Relaxed structures from a DFT study of C at the coincidence interface of Cu(001) with TiN(001)

They can include metastable forms and reference structures, such as a clean host or a free molecule. Learned potentials proposed many of the starting structures, and made any amorphous part.

A periodic cell (CCu105N36Ti36), relaxed in r2SCAN with the first 31 atoms held:
178
Lattice="-7.5849 5.0566 0 -5.0566 -7.5849 0 3.7924 -2.5283 23.6599" pbc="T T T"
Ti -2.956 -7.203 19.231
Ti -5.434 -5.484 19.231
N -3.381 -5.057 19.236
Ti -1.305 -4.626 19.229
Ti -8.009 -3.838 19.235
Ti -3.754 -2.96 19.229
N -1.678 -2.529 19.236
Ti 0.374 -2.102 19.231
N 2.525 -1.682 19.234
Ti -2.104 -0.383 19.231
N -0.001 -0.001 19.191
Ti -4.635 1.309 19.235
N -2.529 1.681 19.234
N -0.866 -6.723 19.313
N 0.861 -4.191 19.315
N -5.921 -3.395 19.315
Ti -6.322 -1.265 19.269
N -4.193 -0.863 19.313
Cu -1.182 -6.408 21.412
Cu 1.172 -3.877 21.412
Cu -6.232 -3.709 21.412
Cu -3.877 -1.178 21.412
Cu -6.346 -6.317 21.674
Cu -3.788 -6.297 21.678
Cu -1.272 -1.289 21.678
Cu 1.286 -1.269 21.674
Cu -1.25 -8.886 21.751
Cu -3.756 -3.778 21.751
Cu -1.303 -3.808 21.751
Cu -3.809 1.3 21.751
Cu -6.322 -1.265 21.855
Cu -5.083 -6.34 1.535
Cu -10.133 -3.809 1.53
Cu -7.61 -3.798 1.528
Cu -2.546 -3.806 1.544
Cu -7.603 -1.289 1.541
Cu -5.075 -1.264 1.539
Cu -2.557 -1.284 1.549
Cu -5.068 1.251 1.529
Cu -2.544 1.258 1.529
Cu -7.591 3.785 1.537
Cu -5.068 -3.815 1.55
Cu -10.119 -1.27 1.552
Cu -7.609 1.263 1.553
Cu -6.351 -5.073 3.307
Cu -3.818 -5.082 3.33
Cu -8.882 -2.555 3.331
Cu -11.396 -2.542 3.327
Cu -6.345 -2.546 3.32
Cu -3.823 -2.543 3.329
Cu -1.292 -2.54 3.33
Cu -8.87 -0.021 3.331
Cu -6.343 -0.017 3.317
Cu -3.811 -0.009 3.325
Cu -1.294 -0.021 3.316
Cu -6.339 2.513 3.317
Cu -3.818 2.511 3.316
Cu -5.105 -6.342 5.092
Cu -10.145 -3.835 5.115
Cu -7.616 -3.831 5.095
Cu -5.109 -3.825 5.095
Cu -2.564 -3.817 5.094
Cu -10.151 -1.296 5.125
Cu -7.615 -1.294 5.096
Cu -5.09 -1.281 5.101
Cu -2.558 -1.273 5.116
Cu -0.025 -1.284 5.092
Cu -7.599 1.249 5.09
Cu -5.084 1.252 5.097
Cu -2.555 1.263 5.105
Cu -3.86 -7.664 6.885
Cu -3.895 -5.095 6.872
Cu -8.867 -2.6 6.865
Cu -6.365 -2.574 6.876
Cu -3.85 -2.58 6.852
Cu -1.261 -2.546 6.856
Cu -8.865 -0.002 6.853
Cu -6.367 -0.017 6.878
Cu -3.833 0.019 6.865
Cu -1.295 0.036 6.887
Cu -6.341 2.488 6.929
Cu -3.812 2.491 6.948
Cu -6.382 -5.078 6.96
Cu -2.57 -6.393 8.453
Cu -2.571 -1.23 8.478
Cu -2.577 -3.824 8.562
Cu -5.12 -1.374 8.584
Cu -5.15 -6.357 8.749
Cu -7.585 -3.754 8.688
Cu -0.084 -1.286 8.694
Cu -7.642 -1.211 8.667
Cu -5.089 1.15 8.667
Cu -10.124 -3.917 8.795
Cu -5.06 -3.874 8.82
Cu -7.646 1.274 8.768
Cu -2.624 1.365 9.034
Cu -3.398 -5.251 10.289
Cu -1.662 -2.463 10.268
Cu -6.349 -2.5 10.418
Cu -9.025 -2.163 10.395
Cu -3.796 -0.581 10.362
Cu -6.301 -0.056 10.414
Cu -3.913 -7.624 10.46
Cu -1.367 -0.092 10.595
C -10.05 -3.99 10.757
Cu -1.093 -4.742 10.943
Cu 0.69 -2.482 10.859
Cu -5.703 -5.272 10.957
Cu -7.957 -4.217 11.046
Cu -3.958 -2.988 10.98
Cu -4.559 1.57 11.015
Ti -10.12 -4.118 12.794
Ti -1.669 -2.487 12.941
Ti -5.041 -7.564 13.009
N -2.947 -7.132 13.05
N -5.474 -5.472 12.99
Ti -3.346 -5.089 12.963
N -1.238 -4.639 12.972
Ti -5.905 -3.352 13.012
N -3.789 -2.942 12.981
N 0.441 -2.109 12.991
Ti -8.362 -1.669 13.012
N -6.311 -1.262 13.012
Ti -4.256 -0.844 12.961
N -2.076 -0.409 12.963
Ti -6.72 0.827 13.028
N -4.613 1.269 13.028
Ti -2.504 1.613 13.029
N -7.989 -3.783 13.052
N -5.051 -7.581 15.03
N -7.573 -5.903 15.043
N -3.358 -5.051 15.021
N -1.673 -2.523 15.008
N -4.207 -0.839 15.041
Ti -2.925 -7.18 15.095
Ti -5.458 -5.458 15.076
Ti -1.27 -4.617 15.072
N -10.107 -4.206 15.061
Ti -8.033 -3.804 15.085
N -5.893 -3.369 15.058
Ti -3.778 -2.943 15.065
Ti 0.458 -2.101 15.074
N -8.413 -1.676 15.057
Ti -6.298 -1.267 15.115
Ti -2.116 -0.443 15.08
N -6.734 0.845 15.059
Ti -4.631 1.303 15.082
Ti -2.533 -9.261 17.189
Ti -5.052 -7.587 17.151
N -2.944 -7.162 17.202
Ti -0.833 -6.739 17.184
N -5.472 -5.475 17.191
Ti -3.363 -5.059 17.159
N -1.258 -4.632 17.193
Ti 0.85 -4.215 17.176
N -8 -3.79 17.204
Ti -5.892 -3.362 17.184
N -3.789 -2.948 17.188
Ti -1.69 -2.52 17.154
N 0.42 -2.107 17.19
N -6.317 -1.262 17.238
Ti -4.217 -0.845 17.186
N -2.107 -0.419 17.193
N -4.635 1.265 17.201
Ti -2.525 1.681 17.154
Cu -2.522 -7.568 23.391
Cu -0.005 -7.617 23.425
Cu -2.515 -5.093 23.431
Cu -0.037 -5.069 23.426
Cu -7.56 -5.042 23.428
Cu -5.09 -5.047 23.387
Cu 2.484 -2.559 23.425
Cu -5.041 -2.532 23.427
Cu -2.561 -2.503 23.432
Cu 0.014 -2.548 23.391
Cu -5.068 0.02 23.427
Cu -2.554 -0.031 23.388
Cu -0.01 -0.005 23.413

A periodic cell (CCu105N36Ti36), relaxed in r2SCAN with the first 31 atoms held:
178
Lattice="-7.5849 5.0566 0 -5.0566 -7.5849 0 3.7924 -2.5283 23.6599" pbc="T T T"
Ti -2.956 -7.203 19.231
Ti -5.434 -5.484 19.231
N -3.381 -5.057 19.236
Ti -1.305 -4.626 19.229
Ti -8.009 -3.838 19.235
Ti -3.754 -2.96 19.229
N -1.678 -2.529 19.236
Ti 0.374 -2.102 19.231
N 2.525 -1.682 19.234
Ti -2.104 -0.383 19.231
N -0.001 -0.001 19.191
Ti -4.635 1.309 19.235
N -2.529 1.681 19.234
N -0.866 -6.723 19.313
N 0.861 -4.191 19.315
N -5.921 -3.395 19.315
Ti -6.322 -1.265 19.269
N -4.193 -0.863 19.313
Cu -1.182 -6.408 21.412
Cu 1.172 -3.877 21.412
Cu -6.232 -3.709 21.412
Cu -3.877 -1.178 21.412
Cu -6.346 -6.317 21.674
Cu -3.788 -6.297 21.678
Cu -1.272 -1.289 21.678
Cu 1.286 -1.269 21.674
Cu -1.25 -8.886 21.751
Cu -3.756 -3.778 21.751
Cu -1.303 -3.808 21.751
Cu -3.809 1.3 21.751
Cu -6.322 -1.265 21.855
Cu -5.002 -6.294 1.542
Cu -10.054 -3.764 1.535
Cu -7.523 -3.754 1.531
Cu -2.464 -3.761 1.547
Cu -7.517 -1.244 1.542
Cu -4.996 -1.22 1.539
Cu -4.988 1.291 1.53
Cu -2.46 1.302 1.529
Cu -7.509 3.833 1.537
Cu -4.986 -3.772 1.55
Cu -10.035 -1.224 1.551
Cu -2.475 -1.238 1.55
Cu -7.523 1.306 1.556
Cu -8.749 -5.005 3.306
Cu -6.23 -5.009 3.32
Cu -3.697 -5.017 3.331
Cu -11.277 -2.476 3.328
Cu -8.753 -2.486 3.328
Cu -6.222 -2.479 3.329
Cu -3.705 -2.478 3.325
Cu -1.166 -2.465 3.324
Cu -8.743 0.045 3.331
Cu -6.223 0.044 3.333
Cu -1.17 0.049 3.331
Cu -3.69 0.055 3.318
Cu -6.221 2.575 3.322
Cu -4.941 -6.252 5.115
Cu -9.973 -3.745 5.101
Cu -7.463 -3.74 5.103
Cu -4.936 -3.732 5.099
Cu -2.407 -3.711 5.08
Cu -9.975 -1.202 5.106
Cu -7.447 -1.215 5.125
Cu -4.911 -1.195 5.109
Cu -2.413 -1.189 5.111
Cu 0.132 -1.2 5.107
Cu -7.456 1.33 5.098
Cu -4.905 1.336 5.086
Cu -2.415 1.341 5.111
Cu -3.599 -7.522 6.855
Cu -6.229 -4.97 6.906
Cu -3.637 -4.937 6.856
Cu -8.678 -2.512 6.898
Cu -6.106 -2.479 6.885
Cu -1.124 -2.459 6.874
Cu -3.632 -2.429 6.924
Cu -8.711 0.098 6.861
Cu -6.113 0.112 6.851
Cu -3.63 0.124 6.94
Cu -1.139 0.095 6.871
Cu -6.136 2.588 6.87
Cu -8.695 -4.984 6.982
Cu -7.322 -1.143 8.445
Cu -4.911 -6.206 8.498
Cu 0.259 -1.213 8.533
Cu -2.34 -6.258 8.582
Cu -2.294 -1.118 8.635
Cu -4.874 -3.738 8.714
Cu -2.378 -3.704 8.732
Cu -7.485 1.343 8.699
Cu -4.96 1.416 8.707
Cu -7.368 -3.704 8.757
Cu -4.769 -1.131 8.791
Cu -9.857 -3.673 8.905
Cu -2.42 1.376 9.053
Cu -3.607 -5.204 10.272
Cu -1.098 -2.287 10.333
Cu -8.396 -1.856 10.315
Cu -6.402 0.017 10.408
Cu -0.342 0.107 10.363
Cu -6.046 -2.474 10.458
Cu -6.267 2.738 10.515
Cu -5.963 -5.058 10.727
C -4.575 -0.916 10.75
Cu -3.585 -2.806 10.846
Cu -3.023 -7.479 11.002
Cu -1.292 -4.614 10.952
Cu -8.271 -4.124 11.004
Cu -2.563 -0.41 10.973
Cu -4.382 1.248 11.045
Ti -4.371 -0.904 12.792
N -5.545 -5.49 12.941
Ti -0.044 -0.06 12.947
N -3.005 -7.202 12.989
Ti -3.442 -5.069 12.951
N -1.309 -4.656 12.974
N -8.066 -3.833 13.008
Ti -5.965 -3.405 13.03
N -3.843 -2.982 12.994
Ti -1.721 -2.539 13.003
N 0.381 -2.146 12.998
Ti -8.428 -1.709 12.968
N -2.17 -0.445 13.004
Ti -6.806 0.85 13.015
Ti -2.532 1.648 13.031
Ti -5.118 3.318 13.021
N -6.4 -1.305 13.07
N -4.688 1.227 13.05
N -3.41 -5.075 15.011
N -1.726 -2.549 15.032
N -8.466 -1.705 15.044
N -0.04 -0.021 15.01
N -2.56 1.664 15.044
N -5.095 3.344 15.044
Ti -2.985 -7.181 15.061
Ti -5.493 -5.512 15.074
Ti -1.316 -4.672 15.073
Ti -8.055 -3.803 15.086
N -5.938 -3.397 15.06
Ti -3.835 -2.936 15.086
Ti 0.382 -2.114 15.091
Ti -6.342 -1.28 15.119
N -4.261 -0.87 15.081
Ti -2.185 -0.453 15.076
N -6.786 0.824 15.058
Ti -4.664 1.202 15.094
Ti -1.707 -2.532 17.149
N -2.965 -7.174 17.183
Ti -0.856 -6.75 17.193
N -5.49 -5.487 17.19
Ti -3.388 -5.074 17.153
N -1.283 -4.645 17.193
Ti 0.823 -4.227 17.183
N -8.022 -3.8 17.203
Ti -5.916 -3.38 17.177
N -3.812 -2.96 17.198
N 0.4 -2.116 17.199
Ti 2.505 -1.693 17.158
N -6.341 -1.273 17.24
Ti -4.246 -0.856 17.221
N -2.129 -0.43 17.19
Ti -0.016 -0.008 17.157
N -4.655 1.251 17.206
Ti -2.539 1.673 17.152
Cu -5.026 -7.568 23.416
Cu 0.032 -7.599 23.429
Cu -2.482 -7.545 23.388
Cu -2.474 -5.075 23.428
Cu -7.517 -5.015 23.422
Cu -5.051 -5.028 23.394
Cu 0.01 -5.038 23.428
Cu -4.994 -2.503 23.425
Cu -2.519 -2.485 23.432
Cu 0.054 -2.529 23.386
Cu 2.529 -2.533 23.434
Cu -5.029 0.036 23.427
Cu -2.513 -0.007 23.394

A periodic cell (CCu104N36Ti36), relaxed in r2SCAN with the first 31 atoms held:
177
Lattice="-7.5849 5.0566 0 -5.0566 -7.5849 0 3.7924 -2.5283 23.6599" pbc="T T T"
Ti -2.956 -7.203 19.231
Ti -5.434 -5.484 19.231
N -3.381 -5.057 19.236
Ti -1.305 -4.626 19.229
Ti -8.009 -3.838 19.235
Ti -3.754 -2.96 19.229
N -1.678 -2.529 19.236
Ti 0.374 -2.102 19.231
N 2.525 -1.682 19.234
Ti -2.104 -0.383 19.231
N -0.001 -0.001 19.191
Ti -4.635 1.309 19.235
N -2.529 1.681 19.234
N -0.866 -6.723 19.313
N 0.861 -4.191 19.315
N -5.921 -3.395 19.315
Ti -6.322 -1.265 19.269
N -4.193 -0.863 19.313
Cu -1.182 -6.408 21.412
Cu 1.172 -3.877 21.412
Cu -6.232 -3.709 21.412
Cu -3.877 -1.178 21.412
Cu -6.346 -6.317 21.674
Cu -3.788 -6.297 21.678
Cu -1.272 -1.289 21.678
Cu 1.286 -1.269 21.674
Cu -1.25 -8.886 21.751
Cu -3.756 -3.778 21.751
Cu -1.303 -3.808 21.751
Cu -3.809 1.3 21.751
Cu -6.322 -1.265 21.855
Cu -5.106 -6.325 1.565
Cu -10.154 -3.797 1.56
Cu -7.63 -3.789 1.558
Cu -5.093 -3.804 1.578
Cu -2.567 -3.792 1.57
Cu -10.143 -1.258 1.578
Cu -7.622 -1.276 1.568
Cu -2.578 -1.271 1.577
Cu -5.097 -1.25 1.566
Cu -7.629 1.277 1.577
Cu -5.091 1.262 1.562
Cu -2.566 1.271 1.561
Cu -7.614 3.798 1.567
Cu -6.385 -5.054 3.365
Cu -3.853 -5.061 3.371
Cu -11.43 -2.525 3.365
Cu -8.909 -2.533 3.368
Cu -6.376 -2.529 3.365
Cu -3.856 -2.528 3.364
Cu -1.321 -2.521 3.372
Cu -8.9 0.001 3.365
Cu -6.381 0 3.365
Cu -3.846 0.009 3.366
Cu -1.327 -0.001 3.362
Cu -6.373 2.529 3.362
Cu -3.85 2.531 3.366
Cu -2.603 -3.792 5.149
Cu -5.134 -6.325 5.152
Cu -10.193 -3.791 5.167
Cu -7.659 -3.791 5.163
Cu -5.132 -3.795 5.162
Cu -10.187 -1.257 5.16
Cu -7.66 -1.262 5.162
Cu -5.127 -1.259 5.153
Cu -2.61 -1.265 5.16
Cu -0.073 -1.256 5.155
Cu -7.656 1.267 5.159
Cu -5.137 1.264 5.156
Cu -2.606 1.265 5.166
Cu -6.398 -5.065 6.947
Cu -8.951 -2.52 6.948
Cu -6.402 -2.512 6.946
Cu -3.883 -2.538 6.948
Cu -8.935 0.015 6.948
Cu -1.368 -0.006 6.95
Cu -3.895 2.519 6.95
Cu -3.888 -7.567 6.966
Cu -3.884 -5.065 6.969
Cu -1.353 -2.525 6.957
Cu -6.402 0 6.969
Cu -3.899 0.001 6.97
Cu -6.425 2.535 6.953
Cu -7.684 -3.793 8.645
Cu -2.639 -3.798 8.742
Cu -2.668 -1.267 8.734
Cu -0.106 -1.235 8.748
Cu -5.212 -6.329 8.776
Cu -2.584 -6.312 8.765
Cu -10.237 -3.797 8.763
Cu -5.173 -3.783 8.772
Cu -5.16 -1.323 8.79
Cu -7.702 -1.248 8.759
Cu -7.686 1.259 8.761
Cu -5.174 1.303 8.767
Cu -2.627 1.275 8.769
Cu -3.894 -5.078 10.394
Cu -1.411 -2.503 10.361
Cu -3.926 -0.015 10.446
Cu -3.906 -7.557 10.505
Cu -8.961 -2.517 10.508
Cu -6.475 -2.543 10.548
Cu -6.414 -0.004 10.463
Cu -3.922 2.538 10.539
Cu -6.431 -5.052 10.62
Cu -1.434 -0.039 10.631
Cu -6.533 2.551 10.654
Cu -1.36 -4.95 10.788
Cu -3.89 -2.608 10.799
C -7.836 -3.777 11.679
N -1.243 -4.651 12.918
N -3.767 -2.932 12.92
N 0.463 -2.122 12.946
Ti -5.022 -7.558 12.995
N -2.923 -7.184 12.969
N -5.46 -5.47 12.987
Ti -3.343 -5.111 12.984
N -7.951 -3.788 13.045
Ti -5.76 -3.395 12.993
Ti -1.665 -2.508 12.977
Ti -8.358 -1.595 12.984
N -6.302 -1.269 13
Ti -4.254 -0.824 13.003
N -2.065 -0.418 12.953
Ti -6.694 0.844 13.003
N -4.595 1.268 13
Ti -2.52 1.562 12.969
Ti -5.13 3.378 12.97
N -5.038 -7.59 15.02
N -3.347 -5.059 15.019
N -10.104 -4.218 15.026
Ti -7.978 -3.793 15.03
N -1.668 -2.531 15.015
N -8.406 -1.678 15.048
N -4.198 -0.844 15.048
N -6.727 0.842 15.047
N -2.509 1.673 15.028
Ti -2.913 -7.174 15.071
Ti -5.465 -5.474 15.076
Ti -1.247 -4.635 15.074
N -5.867 -3.372 15.056
Ti -3.766 -2.95 15.076
Ti 0.435 -2.111 15.074
Ti -6.307 -1.272 15.102
Ti -2.094 -0.429 15.077
Ti -4.614 1.275 15.08
Ti -5.045 -7.582 17.148
Ti -3.362 -5.067 17.145
Ti -1.684 -2.525 17.14
N -2.937 -7.167 17.191
Ti -0.832 -6.741 17.183
N -5.47 -5.478 17.192
N -1.254 -4.636 17.191
Ti 0.857 -4.219 17.173
N -7.995 -3.793 17.17
Ti -5.885 -3.37 17.185
N -3.786 -2.95 17.19
N 0.423 -2.11 17.188
Ti 2.529 -1.688 17.155
N -6.315 -1.268 17.232
Ti -4.216 -0.843 17.175
N -2.102 -0.421 17.19
N -4.63 1.264 17.205
Ti -2.52 1.677 17.16
Cu -2.534 -7.563 23.405
Cu -0.019 -7.607 23.439
Cu -2.529 -5.084 23.449
Cu -0.048 -5.064 23.439
Cu -7.573 -5.037 23.444
Cu -5.1 -5.043 23.402
Cu 2.475 -2.551 23.44
Cu -5.053 -2.529 23.442
Cu -2.571 -2.496 23.442
Cu 0.003 -2.541 23.406
Cu -5.081 0.028 23.441
Cu -2.563 -0.023 23.405
Cu -0.021 0 23.43

A periodic cell (CCu105N36Ti36), relaxed in r2SCAN with the first 31 atoms held:
178
Lattice="-7.5849 5.0566 0 -5.0566 -7.5849 0 3.7924 -2.5283 23.6599" pbc="T T T"
Ti -2.956 -7.203 19.231
Ti -5.434 -5.484 19.231
N -3.381 -5.057 19.236
Ti -1.305 -4.626 19.229
Ti -8.009 -3.838 19.235
Ti -3.754 -2.96 19.229
N -1.678 -2.529 19.236
Ti 0.374 -2.102 19.231
N 2.525 -1.682 19.234
Ti -2.104 -0.383 19.231
N -0.001 -0.001 19.191
Ti -4.635 1.309 19.235
N -2.529 1.681 19.234
N -0.866 -6.723 19.313
N 0.861 -4.191 19.315
N -5.921 -3.395 19.315
Ti -6.322 -1.265 19.269
N -4.193 -0.863 19.313
Cu -1.182 -6.408 21.412
Cu 1.172 -3.877 21.412
Cu -6.232 -3.709 21.412
Cu -3.877 -1.178 21.412
Cu -6.346 -6.317 21.674
Cu -3.788 -6.297 21.678
Cu -1.272 -1.289 21.678
Cu 1.286 -1.269 21.674
Cu -1.25 -8.886 21.751
Cu -3.756 -3.778 21.751
Cu -1.303 -3.808 21.751
Cu -3.809 1.3 21.751
Cu -6.322 -1.265 21.855
Cu -5.096 -6.346 1.54
Cu -10.145 -3.815 1.533
Cu -7.618 -3.806 1.535
Cu -7.612 -1.294 1.547
Cu -5.087 -1.269 1.547
Cu -5.081 1.241 1.535
Cu -2.554 1.251 1.535
Cu -7.604 3.779 1.542
Cu -5.079 -3.82 1.556
Cu -2.556 -3.811 1.55
Cu -10.13 -1.277 1.555
Cu -2.569 -1.289 1.557
Cu -7.621 1.256 1.558
Cu -6.367 -5.083 3.321
Cu -3.833 -5.096 3.333
Cu -11.415 -2.553 3.334
Cu -8.899 -2.563 3.334
Cu -6.362 -2.555 3.333
Cu -3.838 -2.552 3.338
Cu -1.307 -2.549 3.339
Cu -8.887 -0.032 3.341
Cu -6.363 -0.026 3.332
Cu -3.828 -0.016 3.336
Cu -1.307 -0.031 3.33
Cu -6.356 2.505 3.319
Cu -3.836 2.504 3.317
Cu -5.123 -6.353 5.111
Cu -10.166 -3.849 5.125
Cu -7.644 -3.844 5.106
Cu -5.123 -3.839 5.102
Cu -2.585 -3.832 5.101
Cu -10.174 -1.314 5.139
Cu -7.641 -1.307 5.114
Cu -5.106 -1.291 5.111
Cu -2.58 -1.288 5.131
Cu -0.045 -1.306 5.11
Cu -7.622 1.241 5.103
Cu -5.109 1.25 5.109
Cu -2.582 1.256 5.113
Cu -3.885 -7.695 6.896
Cu -3.913 -5.11 6.886
Cu -8.898 -2.622 6.876
Cu -6.376 -2.598 6.869
Cu -3.857 -2.609 6.875
Cu -1.299 -2.573 6.883
Cu -8.906 -0.011 6.867
Cu -6.393 -0.027 6.88
Cu -3.871 0.019 6.872
Cu -1.325 0.023 6.876
Cu -6.422 -5.082 6.97
Cu -6.355 2.471 6.959
Cu -3.847 2.483 6.982
Cu -2.613 -6.45 8.451
Cu -2.603 -1.21 8.47
Cu -5.15 -1.402 8.573
Cu -7.666 -1.23 8.633
Cu -5.2 -6.377 8.726
Cu -2.606 -3.887 8.66
Cu -7.64 -3.715 8.707
Cu -0.087 -1.315 8.682
Cu -5.137 1.125 8.708
Cu -5.073 -3.916 8.822
Cu -7.681 1.25 8.774
Cu -10.101 -4.017 8.985
Cu -2.707 1.451 9.106
Cu -1.684 -2.388 10.265
Cu -4.017 -7.718 10.399
Cu -3.389 -5.364 10.407
Cu -6.362 -2.522 10.418
Cu -8.98 -2.084 10.418
Cu -3.851 -0.624 10.363
Cu -6.351 -0.091 10.428
Cu -1.453 -0.031 10.567
Cu 0.68 -2.557 10.838
Cu -5.761 -5.203 10.916
Cu -3.959 -3.035 10.941
Cu -1.086 -4.599 10.979
Cu -8.024 -4.212 11.034
Cu -4.577 1.539 11.034
C -2.865 -6.905 11.72
N 0.461 -2.096 12.941
Ti -0.052 -0.01 12.945
N -5.459 -5.466 12.968
Ti -3.378 -4.935 12.998
N -1.245 -4.638 12.993
N -8.013 -3.777 12.999
Ti -5.903 -3.352 13.02
N -3.788 -2.927 12.974
Ti -1.642 -2.488 12.96
Ti -8.271 -1.658 12.968
N -6.293 -1.255 13.022
Ti -4.234 -0.846 12.991
N -2.072 -0.406 12.968
Ti -6.718 0.842 13.016
N -4.607 1.273 13.017
Ti -2.491 1.643 13.006
Ti -5.045 3.317 12.986
N -2.908 -7.101 13.054
N -5.049 -7.578 15.014
Ti -2.931 -7.134 15.037
N -7.57 -5.895 15.037
N -3.361 -5.03 15.045
N -10.101 -4.215 15.028
N -1.67 -2.517 15.018
Ti -5.462 -5.474 15.074
Ti -1.252 -4.628 15.078
Ti -8.004 -3.784 15.073
N -5.888 -3.364 15.062
Ti -3.776 -2.927 15.094
Ti 0.435 -2.093 15.067
N -8.402 -1.673 15.055
Ti -6.303 -1.255 15.13
N -4.199 -0.836 15.053
Ti -2.094 -0.422 15.086
N -6.727 0.853 15.062
Ti -4.618 1.265 15.09
Ti -2.528 -9.266 17.165
Ti -5.05 -7.585 17.158
N -2.942 -7.16 17.166
Ti -0.827 -6.74 17.197
Ti -7.571 -5.896 17.157
N -5.468 -5.475 17.187
Ti -3.365 -5.057 17.164
N -1.259 -4.633 17.194
Ti 0.844 -4.21 17.184
N -8.003 -3.788 17.197
Ti -5.9 -3.366 17.182
N -3.787 -2.946 17.197
Ti -1.676 -2.517 17.154
N 0.424 -2.102 17.184
N -6.317 -1.26 17.239
Ti -4.216 -0.843 17.186
N -2.104 -0.416 17.193
N -4.632 1.266 17.201
Cu -2.527 -7.57 23.392
Cu -0.011 -7.618 23.429
Cu -5.094 -5.051 23.391
Cu -2.522 -5.094 23.433
Cu -0.043 -5.072 23.428
Cu -7.568 -5.045 23.433
Cu 0.009 -2.551 23.394
Cu 2.477 -2.562 23.426
Cu -5.048 -2.536 23.43
Cu -2.566 -2.506 23.433
Cu -5.074 0.017 23.43
Cu -2.559 -0.036 23.39
Cu -0.015 -0.009 23.418
